Relaxed surfaces of La3Nb2N6 (I4/mmm)

Miller indices refer to the conventional cell with roughly a = 4.1 Å, c = 20.2 Å. A slab's termination, or an adsorbate's site, needn't be the most stable one. Unless it was free, the lattice is the bulk crystal's, which may come from another functional.

A (001) slab (6 La, 12 N and 4 Nb atoms), relaxed in r2SCAN:
22
Lattice="4.0773 0 0 0 8.1545 0 0 0 23.6209" pbc="T T F"
N 4.065 0.275 7.837
N 4.065 3.82 7.837
La 2.027 2.048 8.102
La 2.027 6.125 8.333
Nb 4.065 0.06 9.712
Nb 4.065 4.036 9.712
N 4.065 6.125 9.86
N 2.027 4.098 10.059
N 2.027 8.152 10.059
N 4.065 2.048 10.245
La 2.027 2.048 11.762
La 2.027 6.125 11.855
N 4.065 6.125 13.372
N 2.027 0.021 13.558
N 2.027 4.075 13.558
N 4.065 2.048 13.757
Nb 4.065 4.137 13.905
Nb 4.065 8.113 13.905
La 2.027 2.048 15.284
La 2.027 6.125 15.515
N 4.065 4.353 15.78
N 4.065 7.898 15.78

A (001) slab with Cl added as an adsorbate (1 Cl, 12 La, 24 N and 8 Nb atoms), relaxed in r2SCAN with the first 24 atoms held:
45
Lattice="8.1545 0 0 0 8.1545 0 0 0 23.6209" pbc="T T F"
N 4.065 0.275 6.587
N 8.143 0.275 6.587
N 4.065 3.82 6.587
N 8.143 3.82 6.587
La 2.027 2.048 6.852
La 6.104 2.048 6.852
La 2.027 6.125 7.083
La 6.104 6.125 7.083
Nb 4.065 0.06 8.462
Nb 8.143 0.06 8.462
Nb 4.065 4.036 8.462
Nb 8.143 4.036 8.462
N 4.065 6.125 8.61
N 8.143 6.125 8.61
N 2.027 4.098 8.809
N 6.104 4.098 8.809
N 2.027 8.152 8.809
N 6.104 8.152 8.809
N 4.065 2.048 8.995
N 8.143 2.048 8.995
La 2.027 2.048 10.512
La 6.104 2.048 10.512
La 2.027 6.125 10.605
La 6.104 6.125 10.605
N 6.104 0.063 12
N 2.026 4.084 12.117
N 4.09 6.117 12.063
N 8.118 6.117 12.062
N 6.103 4.076 12.414
N 0.012 2.04 12.474
N 4.041 2.04 12.473
N 2.026 8.111 12.554
Nb 4.11 8.101 12.599
Nb 8.097 8.1 12.598
Nb 0.022 4.125 12.652
Nb 4.029 4.125 12.652
La 6.103 1.85 14.101
La 2.026 2.06 14.158
La 6.102 6.08 14.309
La 2.025 6.164 14.426
N 4.519 7.959 14.407
N 7.689 7.957 14.407
N 0.213 4.357 14.505
N 3.837 4.356 14.505
Cl 2.025 0.19 16.402

A (001) slab with Cl added as an adsorbate (1 Cl, 12 La, 24 N and 8 Nb atoms), relaxed in r2SCAN with the first 24 atoms held:
45
Lattice="8.1545 0 0 0 8.1545 0 0 0 23.6209" pbc="T T F"
N 4.065 0.275 6.587
N 8.143 0.275 6.587
N 4.065 3.82 6.587
N 8.143 3.82 6.587
La 2.027 2.048 6.852
La 6.104 2.048 6.852
La 2.027 6.125 7.083
La 6.104 6.125 7.083
Nb 4.065 0.06 8.462
Nb 8.143 0.06 8.462
Nb 4.065 4.036 8.462
Nb 8.143 4.036 8.462
N 4.065 6.125 8.61
N 8.143 6.125 8.61
N 2.027 4.098 8.809
N 6.104 4.098 8.809
N 2.027 8.152 8.809
N 6.104 8.152 8.809
N 4.065 2.048 8.995
N 8.143 2.048 8.995
La 2.027 2.048 10.512
La 6.104 2.048 10.512
La 2.027 6.125 10.605
La 6.104 6.125 10.605
N 4.074 6.125 12.01
N 8.134 6.125 12.01
N 6.104 0.024 12.235
N 6.104 4.072 12.235
N 2.027 0.064 12.259
N 2.027 4.032 12.259
N 4.081 2.048 12.517
N 8.127 2.048 12.517
Nb 4.063 4.165 12.635
Nb 8.145 4.165 12.635
Nb 4.063 8.086 12.635
Nb 8.145 8.086 12.635
La 2.027 2.048 14.023
La 6.104 2.048 14.042
La 6.104 6.125 14.383
N 4.128 4.371 14.488
N 8.08 4.371 14.488
N 4.128 7.879 14.488
N 8.08 7.879 14.488
La 2.027 6.125 14.651
Cl 2.027 6.125 17.286

A (001) slab (12 La, 24 N and 8 Nb atoms), relaxed in r2SCAN with the first 24 atoms held:
44
Lattice="8.1545 0 0 0 8.1545 0 0 0 23.6209" pbc="T T F"
N 4.065 0.275 6.587
N 8.143 0.275 6.587
N 4.065 3.82 6.587
N 8.143 3.82 6.587
La 2.027 2.048 6.852
La 6.104 2.048 6.852
La 2.027 6.125 7.083
La 6.104 6.125 7.083
Nb 4.065 0.06 8.462
Nb 8.143 0.06 8.462
Nb 4.065 4.036 8.462
Nb 8.143 4.036 8.462
N 4.065 6.125 8.61
N 8.143 6.125 8.61
N 2.027 4.098 8.809
N 6.104 4.098 8.809
N 2.027 8.152 8.809
N 6.104 8.152 8.809
N 4.065 2.048 8.995
N 8.143 2.048 8.995
La 2.027 2.048 10.512
La 6.104 2.048 10.512
La 2.027 6.125 10.605
La 6.104 6.125 10.605
N 4.066 6.125 12.139
N 8.142 6.125 12.139
N 6.104 0.022 12.231
N 2.026 4.075 12.234
N 2.026 0.015 12.361
N 6.104 4.08 12.36
N 4.064 2.048 12.466
N 8.143 2.048 12.468
Nb 4.065 4.125 12.647
Nb 8.142 4.125 12.647
Nb 4.065 8.124 12.646
Nb 8.143 8.124 12.646
La 6.103 1.954 14.044
La 2.027 2.138 14.043
La 2.026 6.057 14.235
La 6.104 6.189 14.234
N 0.154 4.303 14.52
N 3.897 4.301 14.52
N 4.234 7.953 14.52
N 7.973 7.951 14.52

A (001) slab (12 La, 24 N and 8 Nb atoms), relaxed in HSE06+D4 with the first 24 atoms held:
44
Lattice="8.1545 0 0 0 8.1545 0 0 0 23.6209" pbc="T T F"
N 4.065 0.275 6.587
N 8.143 0.275 6.587
N 4.065 3.82 6.587
N 8.143 3.82 6.587
La 2.027 2.048 6.852
La 6.104 2.048 6.852
La 2.027 6.125 7.083
La 6.104 6.125 7.083
Nb 4.065 0.06 8.462
Nb 8.143 0.06 8.462
Nb 4.065 4.036 8.462
Nb 8.143 4.036 8.462
N 4.065 6.125 8.61
N 8.143 6.125 8.61
N 2.027 4.098 8.809
N 6.104 4.098 8.809
N 2.027 8.152 8.809
N 6.104 8.152 8.809
N 4.065 2.048 8.995
N 8.143 2.048 8.995
La 2.027 2.048 10.512
La 6.104 2.048 10.512
La 2.027 6.125 10.605
La 6.104 6.125 10.605
N 4.065 6.125 12.087
N 8.143 6.125 12.087
N 2.027 0.02 12.271
N 6.104 0.02 12.271
N 2.027 4.076 12.271
N 6.104 4.076 12.271
N 4.065 2.048 12.459
N 8.143 2.048 12.459
Nb 4.065 4.137 12.605
Nb 8.143 4.137 12.605
Nb 4.065 8.114 12.605
Nb 8.143 8.114 12.605
La 2.027 2.048 13.947
La 6.104 2.048 13.947
La 2.027 6.125 14.17
La 6.104 6.125 14.17
N 4.065 4.364 14.455
N 8.143 4.364 14.455
N 4.065 7.887 14.455
N 8.143 7.887 14.455

A (001) slab with Cl added as an adsorbate (1 Cl, 12 La, 24 N and 8 Nb atoms), relaxed in HSE06+D4 with the first 24 atoms held:
45
Lattice="8.1545 0 0 0 8.1545 0 0 0 23.6209" pbc="T T F"
N 4.065 0.275 6.587
N 8.143 0.275 6.587
N 4.065 3.82 6.587
N 8.143 3.82 6.587
La 2.027 2.048 6.852
La 6.104 2.048 6.852
La 2.027 6.125 7.083
La 6.104 6.125 7.083
Nb 4.065 0.06 8.462
Nb 8.143 0.06 8.462
Nb 4.065 4.036 8.462
Nb 8.143 4.036 8.462
N 4.065 6.125 8.61
N 8.143 6.125 8.61
N 2.027 4.098 8.809
N 6.104 4.098 8.809
N 2.027 8.152 8.809
N 6.104 8.152 8.809
N 4.065 2.048 8.995
N 8.143 2.048 8.995
La 2.027 2.048 10.512
La 6.104 2.048 10.512
La 2.027 6.125 10.605
La 6.104 6.125 10.605
N 6.104 0.052 11.984
N 2.026 4.094 12.091
N 4.094 6.119 12.101
N 8.114 6.119 12.1
N 0.014 2.04 12.401
N 4.039 2.04 12.4
N 6.103 4.075 12.392
N 2.026 8.115 12.517
Nb 4.105 8.117 12.549
Nb 8.101 8.117 12.549
Nb 0.021 4.109 12.599
Nb 4.031 4.109 12.599
La 6.103 1.845 14.06
La 2.026 2.081 14.12
La 6.102 6.145 14.189
La 2.025 6.111 14.306
N 4.552 8.017 14.34
N 7.655 8.014 14.34
N 0.267 4.287 14.435
N 3.784 4.286 14.435
Cl 2.025 0.138 16.269
